Relaxed structures from a DFT study of AlMe2Cl adsorbed on Si(100)-(2×1), with one Cl on each dimer atom

They can include metastable forms and reference structures, such as a clean host or a free molecule. Learned potentials proposed many of the starting structures, and made any amorphous part.

A slab (AlC2Cl9H22Si56), relaxed in r2SCAN+rVV10 with the first 32 atoms held:
90
Lattice="10.8715 0 0 0 10.8715 0 0 0 32" pbc="T T F"
H 0.805 0.805 5.004
H 6.24 0.804 5
H 1.913 1.913 5.004
H 7.35 1.914 5
H 3.523 3.523 5.004
H 8.958 3.522 5
H 4.63 4.63 5.004
H 10.068 4.632 5
H 0.804 6.24 5
H 6.241 6.241 5.004
H 7.348 7.348 5.004
H 1.914 7.35 5
H 3.522 8.958 5
H 8.959 8.959 5.004
H 4.632 10.068 5
H 10.066 10.066 5.004
Si 0 0 5.927
Si 5.436 0 5.927
Si 2.718 2.718 5.927
Si 8.154 2.718 5.927
Si 0 5.436 5.927
Si 5.436 5.436 5.927
Si 2.718 8.154 5.927
Si 8.154 8.154 5.927
Si 4.077 1.359 7.286
Si 9.513 1.359 7.286
Si 1.359 4.077 7.286
Si 6.795 4.077 7.286
Si 4.077 6.795 7.286
Si 9.513 6.795 7.286
Si 1.359 9.513 7.286
Si 6.795 9.513 7.286
Si 8.132 0.022 8.644
Si 5.459 2.695 8.642
Si 10.849 2.74 8.644
Si 8.176 5.415 8.642
Si 2.696 5.458 8.643
Si 0.021 8.133 8.643
Si 5.414 8.176 8.644
Si 2.74 10.849 8.642
Si 1.357 1.356 9.921
Si 4.078 4.077 9.919
Si 6.798 6.797 9.922
Si 9.513 9.513 9.925
Si 6.795 1.36 10.079
Si 9.511 4.078 10.078
Si 1.358 6.796 10.076
Si 4.077 9.514 10.078
Si 0 0 11.248
Si 2.72 2.713 11.238
Si 5.44 5.434 11.24
Si 8.155 8.155 11.248
Si 5.437 0.001 11.476
Si 8.152 2.719 11.477
Si 10.868 5.441 11.473
Si 2.715 8.156 11.473
Si 9.577 1.295 12.728
Si 4.009 1.425 12.726
Si 1.42 4.005 12.71
Si 6.729 4.147 12.73
Si 4.151 6.736 12.713
Si 9.446 6.862 12.732
Si 6.859 9.447 12.728
Si 1.292 9.578 12.731
Si 2.215 0.503 13.943
Si 0.505 2.215 13.939
Si 4.937 3.217 13.946
Si 3.226 4.928 13.898
Si 5.939 7.652 13.947
Si 10.366 8.66 13.947
Si 8.654 10.371 13.943
Si 7.652 5.94 13.95
Cl 2.603 5.536 15.8
Cl 2.708 0.016 15.88
Cl 8.156 0.001 15.874
Cl 0.024 2.726 15.873
Cl 5.429 2.723 15.876
Cl 8.152 5.439 15.876
Cl 5.42 8.146 15.871
Cl 10.857 8.181 15.887
H 2.97 2.646 17.707
H 2.556 7.503 18.324
Cl 5.38 5.383 18.446
Al 3.283 5.053 18.511
C 2.693 3.206 18.604
H 1.14 6.466 18.557
H 1.61 3.122 18.723
C 2.183 6.62 18.848
H 3.161 2.692 19.448
H 2.184 6.862 19.916

A slab (AlC2Cl9H22Si56), relaxed in r2SCAN+rVV10 with the first 32 atoms held:
90
Lattice="10.8715 0 0 0 10.8715 0 0 0 32" pbc="T T F"
H 0.805 0.805 5.004
H 6.24 0.804 5
H 1.913 1.913 5.004
H 7.35 1.914 5
H 3.523 3.523 5.004
H 8.958 3.522 5
H 4.63 4.63 5.004
H 10.068 4.632 5
H 0.804 6.24 5
H 6.241 6.241 5.004
H 7.348 7.348 5.004
H 1.914 7.35 5
H 3.522 8.958 5
H 8.959 8.959 5.004
H 4.632 10.068 5
H 10.066 10.066 5.004
Si 0 0 5.927
Si 5.436 0 5.927
Si 2.718 2.718 5.927
Si 8.154 2.718 5.927
Si 0 5.436 5.927
Si 5.436 5.436 5.927
Si 2.718 8.154 5.927
Si 8.154 8.154 5.927
Si 4.077 1.359 7.286
Si 9.513 1.359 7.286
Si 1.359 4.077 7.286
Si 6.795 4.077 7.286
Si 4.077 6.795 7.286
Si 9.513 6.795 7.286
Si 1.359 9.513 7.286
Si 6.795 9.513 7.286
Si 8.131 0.022 8.643
Si 5.458 2.696 8.642
Si 10.85 2.74 8.643
Si 8.175 5.416 8.643
Si 2.696 5.458 8.643
Si 0.022 8.132 8.642
Si 5.414 8.176 8.643
Si 2.74 10.849 8.642
Si 1.36 1.359 9.92
Si 4.08 4.078 9.922
Si 6.794 6.795 9.924
Si 9.511 9.51 9.92
Si 6.792 1.36 10.078
Si 9.511 4.078 10.075
Si 1.359 6.797 10.077
Si 4.077 9.513 10.078
Si 2.722 2.716 11.241
Si 5.436 5.437 11.247
Si 8.153 8.154 11.246
Si 0.002 10.867 11.238
Si 5.433 0.002 11.476
Si 8.149 2.723 11.472
Si 10.868 5.439 11.472
Si 2.718 8.155 11.476
Si 9.572 1.288 12.71
Si 4.011 1.429 12.73
Si 1.432 4.019 12.712
Si 6.727 4.144 12.731
Si 4.141 6.729 12.727
Si 9.444 6.86 12.729
Si 6.859 9.448 12.726
Si 1.291 9.579 12.726
Si 2.216 0.501 13.945
Si 0.506 2.212 13.897
Si 4.932 3.223 13.949
Si 3.219 4.935 13.945
Si 7.647 5.942 13.946
Si 5.935 7.654 13.941
Si 10.367 8.657 13.942
Si 8.657 10.369 13.937
Cl 10.776 2.806 15.806
Cl 2.69 0.017 15.883
Cl 8.166 0.008 15.87
Cl 5.428 2.723 15.877
Cl 2.703 5.43 15.869
Cl 8.138 5.458 15.885
Cl 5.434 8.158 15.871
Cl 10.861 8.168 15.878
H 10.801 10.813 17.524
C 0.132 0.306 18.535
Al 0.573 2.198 18.525
Cl 2.632 2.716 18.479
H 9.193 3.427 18.536
H 10.524 4.591 18.454
C 10.201 3.645 18.897
H 0.948 10.57 18.933
H 10.108 0.103 19.128
H 10.124 3.81 19.977

A slab (AlC2Cl9H22Si56), relaxed in r2SCAN+rVV10 with the first 32 atoms held:
90
Lattice="10.8715 0 0 0 10.8715 0 0 0 32" pbc="T T F"
H 0.805 0.805 5.004
H 6.24 0.804 5
H 1.913 1.913 5.004
H 7.35 1.914 5
H 3.523 3.523 5.004
H 8.958 3.522 5
H 4.63 4.63 5.004
H 10.068 4.632 5
H 0.804 6.24 5
H 6.241 6.241 5.004
H 7.348 7.348 5.004
H 1.914 7.35 5
H 3.522 8.958 5
H 8.959 8.959 5.004
H 4.632 10.068 5
H 10.066 10.066 5.004
Si 0 0 5.927
Si 5.436 0 5.927
Si 2.718 2.718 5.927
Si 8.154 2.718 5.927
Si 0 5.436 5.927
Si 5.436 5.436 5.927
Si 2.718 8.154 5.927
Si 8.154 8.154 5.927
Si 4.077 1.359 7.286
Si 9.513 1.359 7.286
Si 1.359 4.077 7.286
Si 6.795 4.077 7.286
Si 4.077 6.795 7.286
Si 9.513 6.795 7.286
Si 1.359 9.513 7.286
Si 6.795 9.513 7.286
Si 8.133 0.021 8.643
Si 5.458 2.696 8.642
Si 10.85 2.74 8.642
Si 8.176 5.414 8.643
Si 2.695 5.459 8.642
Si 0.022 8.132 8.644
Si 5.415 8.176 8.642
Si 2.74 10.849 8.643
Si 1.356 1.357 9.92
Si 4.077 4.079 9.919
Si 6.796 6.798 9.922
Si 9.514 9.513 9.924
Si 6.796 1.359 10.076
Si 9.515 4.077 10.078
Si 1.36 6.795 10.079
Si 4.078 9.511 10.078
Si 0.001 0 11.247
Si 2.714 2.72 11.237
Si 5.433 5.441 11.24
Si 8.155 8.155 11.247
Si 8.157 2.715 11.472
Si 0.001 5.436 11.476
Si 2.72 8.152 11.477
Si 5.441 10.868 11.472
Si 9.579 1.292 12.73
Si 4.006 1.419 12.709
Si 1.426 4.009 12.726
Si 6.737 4.152 12.712
Si 4.147 6.729 12.731
Si 9.447 6.86 12.727
Si 6.863 9.446 12.73
Si 1.295 9.578 12.727
Si 2.215 0.505 13.938
Si 0.504 2.215 13.943
Si 4.93 3.225 13.897
Si 3.218 4.935 13.946
Si 7.652 5.939 13.945
Si 5.94 7.653 13.949
Si 10.372 8.654 13.942
Si 8.661 10.366 13.945
Cl 5.532 2.601 15.799
Cl 2.721 0.024 15.873
Cl 0.019 2.707 15.881
Cl 2.727 5.416 15.88
Cl 8.149 5.42 15.869
Cl 0.002 8.155 15.873
Cl 5.439 8.161 15.872
Cl 8.183 10.86 15.885
H 2.745 3.004 17.863
H 7.66 2.761 18.197
Cl 5.383 5.468 18.43
Al 5.191 3.355 18.517
H 6.736 1.302 18.582
H 3.37 1.558 18.658
C 3.389 2.65 18.672
C 6.841 2.367 18.804
H 2.924 2.976 19.607
H 7.155 2.448 19.85

A slab (AlC2Cl9H22Si56), relaxed in r2SCAN+rVV10 with the first 32 atoms held:
90
Lattice="10.8715 0 0 0 10.8715 0 0 0 32" pbc="T T F"
H 0.805 0.805 5.004
H 6.24 0.804 5
H 1.913 1.913 5.004
H 7.35 1.914 5
H 3.523 3.523 5.004
H 8.958 3.522 5
H 4.63 4.63 5.004
H 10.068 4.632 5
H 0.804 6.24 5
H 6.241 6.241 5.004
H 7.348 7.348 5.004
H 1.914 7.35 5
H 3.522 8.958 5
H 8.959 8.959 5.004
H 4.632 10.068 5
H 10.066 10.066 5.004
Si 0 0 5.927
Si 5.436 0 5.927
Si 2.718 2.718 5.927
Si 8.154 2.718 5.927
Si 0 5.436 5.927
Si 5.436 5.436 5.927
Si 2.718 8.154 5.927
Si 8.154 8.154 5.927
Si 4.077 1.359 7.286
Si 9.513 1.359 7.286
Si 1.359 4.077 7.286
Si 6.795 4.077 7.286
Si 4.077 6.795 7.286
Si 9.513 6.795 7.286
Si 1.359 9.513 7.286
Si 6.795 9.513 7.286
Si 8.132 0.022 8.642
Si 5.458 2.696 8.643
Si 10.851 2.739 8.643
Si 8.175 5.415 8.643
Si 2.695 5.458 8.641
Si 0.022 8.133 8.644
Si 5.413 8.177 8.643
Si 2.74 10.85 8.644
Si 1.36 1.359 9.924
Si 4.072 4.076 9.92
Si 6.793 6.796 9.921
Si 9.513 9.515 9.923
Si 6.795 1.357 10.078
Si 9.514 4.078 10.076
Si 1.362 6.796 10.078
Si 4.077 9.514 10.079
Si 0 0.002 11.247
Si 2.718 2.718 11.248
Si 5.428 5.439 11.238
Si 8.15 8.157 11.242
Si 5.435 0 11.479
Si 8.157 2.715 11.47
Si 0.005 5.433 11.472
Si 2.719 8.155 11.478
Si 9.582 1.297 12.728
Si 4.013 1.428 12.73
Si 1.425 4.01 12.73
Si 6.721 4.137 12.707
Si 4.141 6.728 12.73
Si 9.458 6.87 12.713
Si 6.861 9.448 12.732
Si 1.294 9.581 12.728
Si 2.216 0.504 13.943
Si 4.931 3.228 13.945
Si 3.216 4.936 13.949
Si 7.652 5.939 13.893
Si 5.942 7.646 13.944
Si 10.369 8.661 13.944
Si 8.658 10.375 13.94
Si 0.505 2.217 13.952
Cl 8.188 5.302 15.803
Cl 8.155 0.019 15.868
Cl 0.023 2.719 15.884
Cl 5.433 2.746 15.881
Cl 2.709 5.431 15.877
Cl 5.475 8.102 15.896
Cl 10.85 8.132 15.871
Cl 2.719 10.865 15.872
H 8.251 8.437 17.508
H 6.162 4.987 18.539
Cl 10.484 5.531 18.528
C 8.108 8.043 18.517
H 7.447 3.773 18.614
Al 8.443 6.135 18.58
H 7.091 8.299 18.825
C 7.136 4.755 18.978
H 8.805 8.586 19.162
H 6.987 4.664 20.058

A slab (AlC2Cl9H22Si56), relaxed in r2SCAN+rVV10 with the first 32 atoms held:
90
Lattice="10.8715 0 0 0 10.8715 0 0 0 32" pbc="T T F"
H 0.805 0.805 5.004
H 6.24 0.804 5
H 1.913 1.913 5.004
H 7.35 1.914 5
H 3.523 3.523 5.004
H 8.958 3.522 5
H 4.63 4.63 5.004
H 10.068 4.632 5
H 0.804 6.24 5
H 6.241 6.241 5.004
H 7.348 7.348 5.004
H 1.914 7.35 5
H 3.522 8.958 5
H 8.959 8.959 5.004
H 4.632 10.068 5
H 10.066 10.066 5.004
Si 0 0 5.927
Si 5.436 0 5.927
Si 2.718 2.718 5.927
Si 8.154 2.718 5.927
Si 0 5.436 5.927
Si 5.436 5.436 5.927
Si 2.718 8.154 5.927
Si 8.154 8.154 5.927
Si 4.077 1.359 7.286
Si 9.513 1.359 7.286
Si 1.359 4.077 7.286
Si 6.795 4.077 7.286
Si 4.077 6.795 7.286
Si 9.513 6.795 7.286
Si 1.359 9.513 7.286
Si 6.795 9.513 7.286
Si 8.133 0.022 8.643
Si 5.458 2.695 8.643
Si 10.85 2.74 8.643
Si 8.176 5.414 8.642
Si 2.696 5.457 8.642
Si 0.023 8.132 8.643
Si 5.415 8.175 8.643
Si 2.74 10.85 8.643
Si 1.358 1.359 9.922
Si 4.078 4.078 9.921
Si 6.796 6.794 9.922
Si 9.512 9.512 9.921
Si 6.795 1.358 10.078
Si 9.512 4.077 10.077
Si 1.36 6.794 10.078
Si 4.077 9.513 10.077
Si 10.869 0.001 11.244
Si 2.718 2.72 11.242
Si 5.435 5.436 11.243
Si 8.153 8.155 11.243
Si 8.152 2.72 11.475
Si 10.869 5.437 11.474
Si 2.722 8.151 11.474
Si 5.439 10.868 11.475
Si 9.576 1.294 12.727
Si 4.013 1.426 12.72
Si 1.423 4.012 12.724
Si 6.729 4.146 12.726
Si 4.159 6.738 12.726
Si 9.444 6.86 12.726
Si 6.854 9.432 12.728
Si 1.293 9.575 12.72
Si 2.212 0.505 13.925
Si 0.502 2.216 13.938
Si 4.932 3.221 13.937
Si 3.226 4.938 13.921
Si 7.635 5.954 13.934
Si 10.367 8.658 13.935
Si 8.652 10.365 13.93
Si 5.93 7.661 13.983
C 5.514 8.083 15.773
H 4.749 8.864 15.798
Cl 2.721 0.012 15.867
Cl 0.011 2.708 15.876
Cl 5.416 2.724 15.875
Cl 2.74 5.459 15.864
Cl 8.121 5.469 15.883
Cl 10.864 8.168 15.876
Cl 8.134 10.838 15.87
H 5.147 7.178 16.266
H 6.427 8.435 16.26
H 2.736 8.281 17.674
Cl 5.416 10.726 18.396
H 3.26 6.876 18.617
C 3.269 7.966 18.574
Al 5.061 8.67 18.617
Cl 6.712 7.508 19.175
H 2.696 8.339 19.428

A slab (AlC2Cl9H22Si56), relaxed in r2SCAN+rVV10 with the first 32 atoms held:
90
Lattice="10.8715 0 0 0 10.8715 0 0 0 32" pbc="T T F"
H 0.805 0.805 5.004
H 6.24 0.804 5
H 1.913 1.913 5.004
H 7.35 1.914 5
H 3.523 3.523 5.004
H 8.958 3.522 5
H 4.63 4.63 5.004
H 10.068 4.632 5
H 0.804 6.24 5
H 6.241 6.241 5.004
H 7.348 7.348 5.004
H 1.914 7.35 5
H 3.522 8.958 5
H 8.959 8.959 5.004
H 4.632 10.068 5
H 10.066 10.066 5.004
Si 0 0 5.927
Si 5.436 0 5.927
Si 2.718 2.718 5.927
Si 8.154 2.718 5.927
Si 0 5.436 5.927
Si 5.436 5.436 5.927
Si 2.718 8.154 5.927
Si 8.154 8.154 5.927
Si 4.077 1.359 7.286
Si 9.513 1.359 7.286
Si 1.359 4.077 7.286
Si 6.795 4.077 7.286
Si 4.077 6.795 7.286
Si 9.513 6.795 7.286
Si 1.359 9.513 7.286
Si 6.795 9.513 7.286
Si 8.132 0.022 8.643
Si 5.458 2.696 8.643
Si 10.85 2.74 8.643
Si 8.177 5.414 8.643
Si 2.697 5.457 8.643
Si 0.022 8.132 8.643
Si 5.415 8.176 8.643
Si 2.74 10.85 8.643
Si 1.36 1.36 9.922
Si 4.078 4.077 9.923
Si 6.795 6.794 9.922
Si 9.512 9.513 9.923
Si 6.794 1.36 10.078
Si 9.514 4.077 10.078
Si 1.36 6.796 10.077
Si 4.077 9.513 10.079
Si 0 0.002 11.243
Si 2.717 2.719 11.245
Si 5.436 5.437 11.244
Si 8.151 8.155 11.245
Si 5.435 0.003 11.476
Si 8.152 2.72 11.475
Si 0.004 5.433 11.474
Si 2.721 8.151 11.476
Si 9.576 1.294 12.726
Si 4.011 1.429 12.727
Si 1.441 4.022 12.728
Si 6.726 4.143 12.728
Si 4.137 6.716 12.727
Si 9.447 6.858 12.721
Si 6.859 9.448 12.728
Si 1.296 9.579 12.722
Si 2.214 0.505 13.938
Si 0.508 2.221 13.923
Si 4.917 3.237 13.936
Si 7.65 5.94 13.937
Si 5.935 7.647 13.932
Si 10.366 8.658 13.928
Si 8.656 10.369 13.94
Si 3.213 4.945 13.983
C 2.8 5.373 15.774
H 2.04 6.159 15.801
Cl 2.699 0.008 15.876
Cl 0.021 2.74 15.866
Cl 5.401 2.755 15.886
Cl 8.146 5.452 15.879
Cl 5.417 8.117 15.873
Cl 0.003 8.162 15.869
Cl 8.163 10.862 15.877
H 2.428 4.474 16.271
H 3.719 5.72 16.255
H 0.133 5.484 17.88
Cl 2.665 8.068 18.386
H 0.874 4.042 18.598
Al 2.506 5.991 18.623
C 0.786 5.127 18.68
Cl 4.285 4.992 19.1
H 0.282 5.346 19.626
